Relaxed structures from a DFT study of these cases:
- Mo(CO)6 adsorbed on a full inhibitor layer of butyl(dimethylamino)dimethylsilane (bound by SiMe2(nBu)(NMe2) → SiC8H20N* + ½ H2; 2.0 per nm²) on bare Mo(110)
- Mo(CO)6 adsorbed on a full inhibitor layer of butyl(dimethylamino)dimethylsilane (bound by SiMe2(nBu)(NMe2) → SiC8H20N* + ½ H2; 2.0 per nm²), less one molecule per cell, on bare Mo(110)
- the reaction Mo(CO)6 → Mo(CO)5* + CO* at a full inhibitor layer of butyl(dimethylamino)dimethylsilane (bound by SiMe2(nBu)(NMe2) → SiC8H20N* + ½ H2; 2.0 per nm²), less one molecule per cell, on bare Mo(110)

They can include metastable forms and reference structures, such as a clean host or a free molecule. Learned potentials proposed many of the starting structures, and made any amorphous part.

A slab (C22H40Mo89N2O6Si2), relaxed in r2SCAN+rVV10 with the first 44 atoms held:
161
Lattice="12.9631 0 0 -6.1003 11.8623 0 0 0 27.5" pbc="T T F"
Mo 6.482 0 6
Mo 9.15 0.539 6
Mo 11.819 1.078 6
Mo 1.525 1.618 6
Mo 4.194 2.157 6
Mo 6.863 2.696 6
Mo 9.532 3.235 6
Mo -0.762 3.774 6
Mo 1.906 4.314 6
Mo 4.575 4.853 6
Mo 7.244 5.392 6
Mo -3.05 5.931 6
Mo -0.381 6.47 6
Mo 2.288 7.01 6
Mo 4.957 7.549 6
Mo 7.625 8.088 6
Mo -2.669 8.627 6
Mo 0 9.166 6
Mo 2.669 9.706 6
Mo 5.338 10.245 6
Mo -4.957 10.784 6
Mo -2.288 11.323 6
Mo 0 0 8.223
Mo 2.669 0.539 8.223
Mo 5.338 1.078 8.223
Mo 8.007 1.618 8.223
Mo 10.676 2.157 8.223
Mo 0.381 2.696 8.223
Mo 3.05 3.235 8.223
Mo 5.719 3.774 8.223
Mo 8.388 4.314 8.223
Mo -1.906 4.853 8.223
Mo 0.763 5.392 8.223
Mo 3.431 5.931 8.223
Mo 6.1 6.47 8.223
Mo 8.769 7.01 8.223
Mo -1.525 7.549 8.223
Mo 1.144 8.088 8.223
Mo 3.813 8.627 8.223
Mo 6.482 9.166 8.223
Mo -3.813 9.706 8.223
Mo -1.144 10.245 8.223
Mo 1.525 10.784 8.223
Mo 4.194 11.323 8.223
Mo 9.163 0.553 10.461
Mo 11.829 1.08 10.468
Mo 1.523 1.616 10.464
Mo 4.209 2.165 10.468
Mo 6.865 2.692 10.465
Mo 9.534 3.231 10.451
Mo -0.78 3.776 10.461
Mo 1.903 4.315 10.458
Mo 4.575 4.859 10.458
Mo 7.24 5.381 10.464
Mo -3.042 5.934 10.456
Mo -0.364 6.473 10.465
Mo 2.295 7.012 10.453
Mo 4.954 7.555 10.46
Mo 7.625 8.086 10.456
Mo -2.665 8.629 10.471
Mo -0.006 9.163 10.471
Mo 2.647 9.696 10.465
Mo 5.343 10.249 10.458
Mo -4.959 10.77 10.462
Mo -2.285 11.336 10.454
Mo 0.373 11.858 10.461
Mo 2.674 0.549 12.568
Mo 5.326 1.06 12.605
Mo 8.007 1.608 12.577
Mo 0.455 2.681 12.595
Mo 3.087 3.271 12.578
Mo 8.385 4.341 12.555
Mo -1.912 4.865 12.588
Mo 0.779 5.381 12.582
Mo 3.453 5.923 12.579
Mo 6.104 6.492 12.585
Mo 8.724 6.981 12.607
Mo -1.595 7.569 12.604
Mo 3.82 8.634 12.578
Mo 6.494 9.176 12.622
Mo -3.839 9.694 12.575
Mo 1.509 10.785 12.584
Mo 4.212 11.322 12.576
Mo 12.935 0.031 12.65
Mo 10.653 2.145 12.692
Mo 5.721 3.773 12.703
Mo 1.177 8.089 12.707
Mo -1.118 10.202 12.65
C 0.525 1.194 14.521
H 0.78 2.304 14.604
H -1.829 7.944 14.645
C -1.608 9.058 14.551
H 1.424 0.754 14.988
H 5.296 1.175 14.972
O 5.88 3.857 15.016
H 10.413 4.341 14.973
H 1.342 5.871 15.039
H -2.508 9.47 15.038
H 6.567 9.996 14.965
H 1.147 11.255 15.021
N 10.772 2.256 15.074
N 1.081 7.972 15.105
H -0.838 3.891 15.202
H 4.398 11.074 15.202
H 9.098 0.969 15.324
H 8.725 2.701 15.334
H -0.345 6.397 15.273
H 2.833 9.161 15.303
H 3.1 7.413 15.366
H -1.803 11.639 15.352
C -1.863 3.64 15.481
C 0.691 6.611 15.54
Si 12.044 1.1 15.695
C 9.449 1.945 15.663
C 2.426 8.218 15.675
Si -0.139 9.192 15.696
C 4.857 0.597 15.813
H 3.195 1.988 15.903
H 8.42 8.647 15.944
C 6.146 10.105 15.984
C 0.743 10.838 15.962
C 5.162 11.276 15.973
C 6.106 4.1 16.121
H 5.607 9.173 16.18
C 3.906 1.501 16.577
H 10.97 3.784 16.561
H 0.823 6.487 16.623
H 1.617 10.617 16.586
H -5.003 11.067 16.635
C 6.006 0.06 16.654
O 9.287 5.988 16.682
H 9.495 1.956 16.76
H 2.394 8.24 16.774
H 6.658 0.901 16.925
C 7.325 10.226 16.941
H 4.617 11.316 16.927
C 8.151 8.951 16.961
H 4.454 2.284 17.102
C 8.325 5.555 17.119
H 3.34 0.936 17.324
H 0.137 2.699 17.317
C -0.406 1.754 17.386
H -1.241 7.72 17.398
H 7.577 8.132 17.399
C -0.678 8.655 17.419
H -3.892 9.058 17.541
O 4.818 7.367 17.633
H -0.49 11.539 17.602
C 5.5 6.452 17.692
H -1.342 9.416 17.839
H 0.257 1.034 17.869
Mo 6.633 4.77 17.997
H 6.968 10.461 17.952
H 11.702 1.902 18.053
H 0.158 8.538 18.115
C 7.643 3.073 18.552
O 8.185 2.147 18.95
C 4.986 4.002 18.954
O 4.082 3.605 19.527
C 7.253 5.63 19.746
O 7.617 6.14 20.703

A slab (C22H40Mo89N2O6Si2), relaxed in r2SCAN+rVV10 with the first 44 atoms held:
161
Lattice="12.9631 0 0 -6.1003 11.8623 0 0 0 27.5" pbc="T T F"
Mo 6.482 0 6
Mo 9.15 0.539 6
Mo 11.819 1.078 6
Mo 1.525 1.618 6
Mo 4.194 2.157 6
Mo 6.863 2.696 6
Mo 9.532 3.235 6
Mo -0.762 3.774 6
Mo 1.906 4.314 6
Mo 4.575 4.853 6
Mo 7.244 5.392 6
Mo -3.05 5.931 6
Mo -0.381 6.47 6
Mo 2.288 7.01 6
Mo 4.957 7.549 6
Mo 7.625 8.088 6
Mo -2.669 8.627 6
Mo 0 9.166 6
Mo 2.669 9.706 6
Mo 5.338 10.245 6
Mo -4.957 10.784 6
Mo -2.288 11.323 6
Mo 0 0 8.223
Mo 2.669 0.539 8.223
Mo 5.338 1.078 8.223
Mo 8.007 1.618 8.223
Mo 10.676 2.157 8.223
Mo 0.381 2.696 8.223
Mo 3.05 3.235 8.223
Mo 5.719 3.774 8.223
Mo 8.388 4.314 8.223
Mo -1.906 4.853 8.223
Mo 0.763 5.392 8.223
Mo 3.431 5.931 8.223
Mo 6.1 6.47 8.223
Mo 8.769 7.01 8.223
Mo -1.525 7.549 8.223
Mo 1.144 8.088 8.223
Mo 3.813 8.627 8.223
Mo 6.482 9.166 8.223
Mo -3.813 9.706 8.223
Mo -1.144 10.245 8.223
Mo 1.525 10.784 8.223
Mo 4.194 11.323 8.223
Mo 9.17 0.548 10.465
Mo 11.828 1.081 10.47
Mo 1.523 1.619 10.466
Mo 4.196 2.159 10.46
Mo 6.871 2.691 10.455
Mo 9.53 3.227 10.454
Mo -0.782 3.776 10.463
Mo 1.899 4.318 10.46
Mo 4.575 4.857 10.454
Mo 7.246 5.385 10.454
Mo -3.045 5.929 10.458
Mo -0.361 6.472 10.463
Mo 2.288 7.017 10.452
Mo 4.953 7.551 10.457
Mo 7.62 8.085 10.461
Mo -2.665 8.629 10.47
Mo -0.01 9.166 10.47
Mo 2.649 9.695 10.46
Mo 5.343 10.246 10.457
Mo -4.958 10.775 10.465
Mo -2.284 11.334 10.462
Mo 0.372 11.859 10.457
Mo 12.946 0.03 12.638
Mo 2.684 0.559 12.597
Mo 5.319 1.076 12.596
Mo 7.995 1.61 12.585
Mo 0.451 2.684 12.592
Mo 3.107 3.273 12.596
Mo 5.723 3.774 12.6
Mo 8.365 4.323 12.579
Mo -1.922 4.857 12.582
Mo 0.775 5.386 12.591
Mo 3.46 5.919 12.579
Mo 6.096 6.47 12.601
Mo 8.715 6.97 12.595
Mo -1.597 7.565 12.589
Mo 3.815 8.628 12.579
Mo 6.488 9.168 12.619
Mo -3.825 9.69 12.578
Mo 1.502 10.783 12.58
Mo 4.209 11.318 12.577
Mo 10.657 2.14 12.716
Mo 1.176 8.106 12.715
Mo -1.12 10.218 12.662
C 0.592 1.176 14.496
C -1.699 9.028 14.519
H 0.779 2.3 14.594
H -1.969 7.919 14.588
H 6.667 9.951 14.836
H 1.513 0.786 14.971
H 1.442 5.888 15.016
H -2.595 9.467 14.994
N 10.818 2.184 15.123
H 10.427 4.265 15.112
H -0.294 6.3 15.141
N 1.026 7.966 15.104
H 4.454 11.007 15.136
H 1.024 11.182 15.225
H -0.814 3.839 15.265
H 9.154 0.879 15.377
H 8.77 2.605 15.423
H 3.083 7.578 15.405
H -1.454 11.704 15.439
H 6.285 1.667 15.501
C 0.708 6.571 15.483
H 2.648 9.295 15.454
C -1.824 3.56 15.571
Si 12.11 1.013 15.675
C 9.503 1.85 15.727
C 2.324 8.294 15.742
Si -0.269 9.097 15.715
H 3.822 2.114 15.787
C 6.197 9.98 15.844
H 8.413 8.391 15.851
H 5.631 9.046 15.934
C 5.238 11.171 15.897
C 0.412 10.808 16.06
C -0.756 11.774 16.288
C 5.751 1.372 16.418
O 7.048 5.114 16.389
C 4.539 2.271 16.601
H 4.813 3.327 16.572
H 0.774 6.422 16.567
H -4.925 10.8 16.603
H 11.049 3.655 16.661
H 9.561 1.846 16.826
H 2.247 8.236 16.838
C 8.086 8.662 16.86
C 7.341 9.989 16.85
H 1.065 10.779 16.942
H 4.713 11.173 16.862
H 6.46 1.496 17.246
H 7.43 7.859 17.206
H -1.327 11.475 17.177
H 0.228 2.544 17.342
C 6.387 5.369 17.281
H -1.392 7.498 17.298
C -0.303 1.59 17.38
C -0.83 8.43 17.385
H 4.028 2.069 17.547
H -4.002 8.687 17.512
O 2.552 4.806 17.664
H 0.383 0.852 17.803
H -1.49 9.165 17.853
H 6.952 10.211 17.852
H 11.825 1.692 18.079
C 3.543 5.128 18.131
H 0.004 8.263 18.073
O 4.558 8.757 18.341
C 4.85 7.669 18.538
Mo 5.304 5.726 19.009
C 5.698 3.784 19.553
O 5.904 2.707 19.867
C 7.051 6.364 19.876
O 8.027 6.735 20.339
C 4.331 5.983 20.79
O 3.799 6.118 21.792

A slab (C22H40Mo89N2O6Si2), relaxed in r2SCAN+rVV10 with the first 44 atoms held:
161
Lattice="12.9631 0 0 -6.1003 11.8623 0 0 0 27.5" pbc="T T F"
Mo 6.482 0 6
Mo 9.15 0.539 6
Mo 11.819 1.078 6
Mo 1.525 1.618 6
Mo 4.194 2.157 6
Mo 6.863 2.696 6
Mo 9.532 3.235 6
Mo -0.762 3.774 6
Mo 1.906 4.314 6
Mo 4.575 4.853 6
Mo 7.244 5.392 6
Mo -3.05 5.931 6
Mo -0.381 6.47 6
Mo 2.288 7.01 6
Mo 4.957 7.549 6
Mo 7.625 8.088 6
Mo -2.669 8.627 6
Mo 0 9.166 6
Mo 2.669 9.706 6
Mo 5.338 10.245 6
Mo -4.957 10.784 6
Mo -2.288 11.323 6
Mo 0 0 8.223
Mo 2.669 0.539 8.223
Mo 5.338 1.078 8.223
Mo 8.007 1.618 8.223
Mo 10.676 2.157 8.223
Mo 0.381 2.696 8.223
Mo 3.05 3.235 8.223
Mo 5.719 3.774 8.223
Mo 8.388 4.314 8.223
Mo -1.906 4.853 8.223
Mo 0.763 5.392 8.223
Mo 3.431 5.931 8.223
Mo 6.1 6.47 8.223
Mo 8.769 7.01 8.223
Mo -1.525 7.549 8.223
Mo 1.144 8.088 8.223
Mo 3.813 8.627 8.223
Mo 6.482 9.166 8.223
Mo -3.813 9.706 8.223
Mo -1.144 10.245 8.223
Mo 1.525 10.784 8.223
Mo 4.194 11.323 8.223
Mo 1.549 1.61 10.438
Mo 9.536 3.22 10.443
Mo -0.755 3.747 10.414
Mo 1.914 4.303 10.45
Mo 4.577 4.884 10.432
Mo -3.033 5.903 10.435
Mo 4.95 7.584 10.449
Mo 7.583 8.116 10.405
Mo 5.308 10.275 10.437
Mo -2.275 11.332 10.41
Mo 9.164 0.566 10.461
Mo 11.839 1.09 10.471
Mo 4.22 2.168 10.489
Mo 6.882 2.705 10.488
Mo 7.254 5.409 10.501
Mo -0.364 6.484 10.514
Mo 2.285 7.024 10.454
Mo -2.683 8.609 10.483
Mo -0.028 9.139 10.458
Mo 2.627 9.688 10.488
Mo -4.962 10.789 10.474
Mo 0.379 11.857 10.479
Mo 3.454 5.929 12.546
Mo 1.529 10.772 12.541
Mo 4.203 11.345 12.544
Mo 0.009 0.013 12.62
Mo 2.683 0.543 12.637
Mo 5.279 0.949 12.644
Mo 0.454 2.687 12.555
Mo 3.133 3.27 12.569
Mo -1.88 4.755 12.585
Mo 0.842 5.343 12.559
Mo 6.022 6.462 12.631
Mo 8.69 7.143 12.635
Mo 3.815 8.64 12.568
Mo -3.775 9.737 12.557
Mo -1.142 10.158 12.614
Mo 8.056 1.655 12.658
Mo 8.49 4.284 12.704
Mo -1.528 7.467 12.732
Mo 6.459 9.208 12.677
Mo 10.722 2.103 12.764
Mo 5.78 3.786 12.76
Mo 1.085 8.053 12.92
C 9.644 5.774 13.918
C 6.357 2.415 14.014
C 7.284 7.764 14.094
C 0.966 1.191 14.315
O -2.039 5.942 14.344
H 1.115 2.342 14.404
C -0.78 8.761 14.475
O 6.74 1.351 14.566
H -1.228 9.801 14.609
H 1.953 0.854 14.741
O 6.76 8.787 14.698
H 3.997 8.001 14.824
Mo 7.586 5.689 14.877
H -1.604 8.129 14.869
H 2.769 5.938 15.028
N 11.113 1.852 15.2
N 1.905 7.875 15.157
H 3.188 9.557 15.238
H 10.033 0.025 15.324
H 1.017 5.953 15.327
H 9.036 1.488 15.422
H 10.056 3.669 15.402
C 3.212 8.488 15.443
H -1.157 3.841 15.464
C 1.961 6.454 15.562
C 9.984 1.042 15.723
Si -0.261 1.107 15.742
H 5.958 10.602 15.663
H 1.465 11.018 15.687
H -0.865 11.535 15.743
C 10.971 3.215 15.775
C 5.814 5.821 15.805
Si 0.473 8.723 15.849
C 7.735 4.054 16.026
C 8.58 6.666 16.291
C 0.871 10.453 16.417
C 6.36 11.257 16.439
H 4.527 1.898 16.466
O 4.86 5.867 16.455
H 3.527 8.32 16.48
H -4.41 11.098 16.509
H 2.166 6.353 16.634
H 0.692 3.209 16.721
C -0.43 11.225 16.7
H 9.999 0.995 16.821
O 7.781 3.208 16.811
H 7.705 9.601 16.769
H 10.924 3.183 16.87
H -0.593 6.762 16.952
C -5.293 10.666 17.005
C 0.487 2.196 17.074
O 9.228 7.232 17.057
H 6.765 1.129 17.216
H -1.178 10.576 17.174
H 5.608 11.292 17.236
C -0.206 7.731 17.275
H 1.48 10.39 17.329
H 1.445 1.757 17.365
C 4.678 1.547 17.492
C 5.873 0.604 17.56
H -1.046 8.272 17.717
H 3.76 1.044 17.811
H -0.131 2.267 17.972
H 4.818 2.424 18.126
H 0.535 7.565 18.06
C -5.156 10.843 18.514
H 6.063 0.304 18.597
H -2.992 10.781 18.619
H 0.866 0.04 18.78
H -3.765 9.209 18.814
H 6.958 10.347 18.998
C -3.853 10.27 19.056
H -3.787 10.379 20.14
